Relaxed crystal structures

Co8P (Cmmm), relaxed in r2SCAN:
{"group": "Cmmm", "cell": {"a": 3.577, "b": 15.54, "c": 3.576}, "sites": [["P", "2a", 0, 0, 0], ["Co", "4i", 0, 0.4128, 0], ["Co", "4j", 0, 0.0872, 0.5], ["Co", "4i", 0, 0.1957, 0], ["Co", "4j", 0, 0.3083, 0.5]]}

Co4P (P-421c), relaxed in r2SCAN:
{"group": "P-42_1c", "cell": {"a": 4.662, "c": 5.112}, "sites": [["P", "2a", 0, 0, 0], ["Co", "8e", 0.3696, 0.2407, 0.1573]]}

Co4P (P213), relaxed in r2SCAN:
{"group": "P2_13", "cell": {"a": 5.959}, "sites": [["P", "4a", 0.6858, 0.6858, 0.6858], ["Co", "4a", 0.0691, 0.0691, 0.0691], ["Co", "12b", 0.1392, 0.2053, 0.4608]]}

Co9P (R32), relaxed in r2SCAN:
{"group": "R32", "cell": {"a": 8.476, "c": 10.427}, "sites": [["P", "6c", 0, 0, 0.3247], ["Co", "18f", 0.1315, 0.752, 0.9388], ["Co", "18f", 0.8714, 0.8104, 0.8865], ["Co", "9d", 0.4192, 0, 0], ["Co", "9e", 0.8264, 0, 0.5]]}

Co9P (Cmcm), relaxed in r2SCAN:
{"group": "Cmcm", "cell": {"a": 3.545, "b": 7.837, "c": 15.517}, "sites": [["Co", "8f", 0, 0.1486, 0.0252], ["Co", "8f", 0, 0.4435, 0.0771], ["Co", "8f", 0, 0.752, 0.1224], ["Co", "8f", 0, 0.0375, 0.1712], ["Co", "4c", 0, 0.3337, 0.25], ["P", "4c", 0, 0.628, 0.25]]}

Co9P (C2/m), relaxed in r2SCAN:
{"group": "C2/m", "cell": {"a": 7.819, "b": 3.579, "c": 15.514, "beta": 89.05}, "sites": [["Co", "2a", 0, 0, 0], ["Co", "4i", 0.2984, 0, 0.042], ["Co", "4i", 0.5944, 0, 0.1201], ["P", "4i", 0.8844, 0, 0.1277], ["Co", "4i", 0.2964, 0, 0.2027], ["Co", "4i", 0.0101, 0, 0.2528], ["Co", "4i", 0.7, 0, 0.2974], ["Co", "4i", 0.4024, 0, 0.3496], ["Co", "4i", 0.1028, 0, 0.4004], ["Co", "4i", 0.8004, 0, 0.4492], ["Co", "2d", 0, 0.5, 0.5]]}

Co9P (C2/m), relaxed in r2SCAN:
{"group": "C2/m", "cell": {"a": 7.796, "b": 3.561, "c": 15.803, "beta": 100.96}, "sites": [["Co", "4i", 0.1655, 0, 0.0195], ["Co", "4i", 0.4734, 0, 0.0721], ["Co", "4i", 0.8012, 0, 0.1489], ["P", "4i", 0.0966, 0, 0.1484], ["Co", "4i", 0.536, 0, 0.2286], ["Co", "4i", 0.2678, 0, 0.2765], ["Co", "4i", 0.9756, 0, 0.3219], ["Co", "4i", 0.7013, 0, 0.375], ["Co", "4i", 0.4209, 0, 0.4251], ["Co", "4i", 0.1397, 0, 0.4739]]}
